Relaxed structures from a DFT study of Si on Ta's site in Ta (Im-3m)

They can include metastable forms and reference structures, such as a clean host or a free molecule. Learned potentials proposed many of the starting structures, and made any amorphous part.

A periodic cell (SiTa215), relaxed in r2SCAN:
216
Lattice="-9.9163 9.9163 9.9163 9.9163 -9.9163 9.9163 9.9163 9.9163 -9.9163" pbc="T T T"
Ta 8.275 8.275 -8.275
Ta 6.609 6.609 -6.609
Ta 9.916 6.618 -6.618
Ta 6.618 9.916 -6.618
Ta 4.958 4.958 -4.958
Ta 8.266 4.962 -4.962
Ta 11.567 4.962 -4.962
Ta 4.962 8.266 -4.962
Ta 8.268 8.268 -4.97
Ta 4.962 11.567 -4.962
Ta 3.307 3.307 -3.307
Ta 6.606 3.302 -3.302
Ta 9.916 3.307 -3.307
Ta 13.227 3.302 -3.302
Ta 3.302 6.606 -3.302
Ta 6.614 6.614 -3.31
Ta 9.916 6.614 -3.31
Ta 3.307 9.916 -3.307
Ta 6.614 9.916 -3.31
Ta 3.302 13.227 -3.302
Ta 8.263 1.654 -1.654
Ta 11.569 1.654 -1.654
Ta 4.955 4.955 -1.651
Ta 8.263 4.958 -1.653
Ta 11.57 4.958 -1.653
Ta 1.654 8.263 -1.654
Ta 4.958 8.263 -1.653
Ta 8.262 8.262 -1.653
Ta 1.654 11.569 -1.654
Ta 4.958 11.57 -1.653
Ta 1.641 1.641 -1.641
Ta 4.946 1.648 -1.648
Ta 14.887 1.648 -1.648
Ta 1.648 4.946 -1.648
Ta 1.648 14.887 -1.648
Si 0 0 0
Ta 3.294 0 0
Ta 6.624 0 0
Ta 9.916 0 0
Ta 13.209 0 0
Ta 16.539 0 0
Ta 0 3.294 0
Ta 3.298 3.298 0
Ta 6.606 3.302 0
Ta 9.916 3.307 0
Ta 13.227 3.302 0
Ta 0 6.624 0
Ta 3.302 6.606 0
Ta 6.609 6.609 0
Ta 9.916 6.61 0
Ta 0 9.916 0
Ta 3.307 9.916 0
Ta 6.61 9.916 0
Ta 0 13.209 0
Ta 3.302 13.227 0
Ta 0 16.539 0
Ta 1.641 -1.641 1.641
Ta 4.946 -1.648 1.648
Ta 14.887 -1.648 1.648
Ta -1.641 1.641 1.641
Ta 1.641 1.641 1.641
Ta 4.946 1.648 1.648
Ta 14.887 1.648 1.648
Ta -1.648 4.946 1.648
Ta 1.648 4.946 1.648
Ta -1.648 14.887 1.648
Ta 1.648 14.887 1.648
Ta 8.263 -1.654 1.654
Ta 11.569 -1.654 1.654
Ta 8.263 1.654 1.654
Ta 11.569 1.654 1.654
Ta 4.955 4.955 1.651
Ta 8.263 4.958 1.653
Ta 11.57 4.958 1.653
Ta -1.654 8.263 1.654
Ta 1.654 8.263 1.654
Ta 4.958 8.263 1.653
Ta 8.262 8.262 1.653
Ta -1.654 11.569 1.654
Ta 1.654 11.569 1.654
Ta 4.958 11.57 1.653
Ta 3.307 -3.307 3.307
Ta 6.606 -3.302 3.302
Ta 9.916 -3.307 3.307
Ta 13.227 -3.302 3.302
Ta 0 0 3.294
Ta 3.298 0 3.298
Ta 6.606 0 3.302
Ta 9.916 0 3.307
Ta 13.227 0 3.302
Ta -3.307 3.307 3.307
Ta 0 3.298 3.298
Ta 3.307 3.307 3.307
Ta 6.606 3.302 3.302
Ta 9.916 3.307 3.307
Ta 13.227 3.302 3.302
Ta -3.302 6.606 3.302
Ta 0 6.606 3.302
Ta 3.302 6.606 3.302
Ta 6.614 6.614 3.31
Ta 9.916 6.614 3.31
Ta -3.307 9.916 3.307
Ta 0 9.916 3.307
Ta 3.307 9.916 3.307
Ta 6.614 9.916 3.31
Ta -3.302 13.227 3.302
Ta 0 13.227 3.302
Ta 3.302 13.227 3.302
Ta 1.648 -1.648 4.946
Ta -1.648 1.648 4.946
Ta 1.648 1.648 4.946
Ta 4.958 -4.958 4.958
Ta 8.266 -4.962 4.962
Ta 11.567 -4.962 4.962
Ta 4.955 -1.651 4.955
Ta 8.263 -1.653 4.958
Ta 11.57 -1.653 4.958
Ta 4.955 1.651 4.955
Ta 8.263 1.653 4.958
Ta 11.57 1.653 4.958
Ta -4.958 4.958 4.958
Ta -1.651 4.955 4.955
Ta 1.651 4.955 4.955
Ta 4.958 4.958 4.958
Ta 8.266 4.962 4.962
Ta 11.567 4.962 4.962
Ta -4.962 8.266 4.962
Ta -1.653 8.263 4.958
Ta 1.653 8.263 4.958
Ta 4.962 8.266 4.962
Ta 8.268 8.268 4.97
Ta -4.962 11.567 4.962
Ta -1.653 11.57 4.958
Ta 1.653 11.57 4.958
Ta 4.962 11.567 4.962
Ta 6.609 -6.609 6.609
Ta 9.916 -6.618 6.618
Ta 3.302 -3.302 6.606
Ta 6.614 -3.31 6.614
Ta 9.916 -3.31 6.614
Ta 0 0 6.624
Ta 3.302 0 6.606
Ta 6.609 0 6.609
Ta 9.916 0 6.61
Ta -3.302 3.302 6.606
Ta 0 3.302 6.606
Ta 3.302 3.302 6.606
Ta 6.614 3.31 6.614
Ta 9.916 3.31 6.614
Ta -6.609 6.609 6.609
Ta -3.31 6.614 6.614
Ta 0 6.609 6.609
Ta 3.31 6.614 6.614
Ta 6.609 6.609 6.609
Ta 9.916 6.618 6.618
Ta -6.618 9.916 6.618
Ta -3.31 9.916 6.614
Ta 0 9.916 6.61
Ta 3.31 9.916 6.614
Ta 6.618 9.916 6.618
Ta 8.275 -8.275 8.275
Ta 4.962 -4.962 8.266
Ta 8.268 -4.97 8.268
Ta 1.654 -1.654 8.263
Ta 4.958 -1.653 8.263
Ta 8.262 -1.653 8.262
Ta -1.654 1.654 8.263
Ta 1.654 1.654 8.263
Ta 4.958 1.653 8.263
Ta 8.262 1.653 8.262
Ta -4.962 4.962 8.266
Ta -1.653 4.958 8.263
Ta 1.653 4.958 8.263
Ta 4.962 4.962 8.266
Ta 8.268 4.97 8.268
Ta -8.275 8.275 8.275
Ta -4.97 8.268 8.268
Ta -1.653 8.262 8.262
Ta 1.653 8.262 8.262
Ta 4.97 8.268 8.268
Ta 8.275 8.275 8.275
Ta 6.618 -6.618 9.916
Ta 3.307 -3.307 9.916
Ta 6.614 -3.31 9.916
Ta 0 0 9.916
Ta 3.307 0 9.916
Ta 6.61 0 9.916
Ta -3.307 3.307 9.916
Ta 0 3.307 9.916
Ta 3.307 3.307 9.916
Ta 6.614 3.31 9.916
Ta -6.618 6.618 9.916
Ta -3.31 6.614 9.916
Ta 0 6.61 9.916
Ta 3.31 6.614 9.916
Ta 6.618 6.618 9.916
Ta 4.962 -4.962 11.567
Ta 1.654 -1.654 11.569
Ta 4.958 -1.653 11.57
Ta -1.654 1.654 11.569
Ta 1.654 1.654 11.569
Ta 4.958 1.653 11.57
Ta -4.962 4.962 11.567
Ta -1.653 4.958 11.57
Ta 1.653 4.958 11.57
Ta 4.962 4.962 11.567
Ta 3.302 -3.302 13.227
Ta 0 0 13.209
Ta 3.302 0 13.227
Ta -3.302 3.302 13.227
Ta 0 3.302 13.227
Ta 3.302 3.302 13.227
Ta 1.648 -1.648 14.887
Ta -1.648 1.648 14.887
Ta 1.648 1.648 14.887
Ta 0 0 16.539
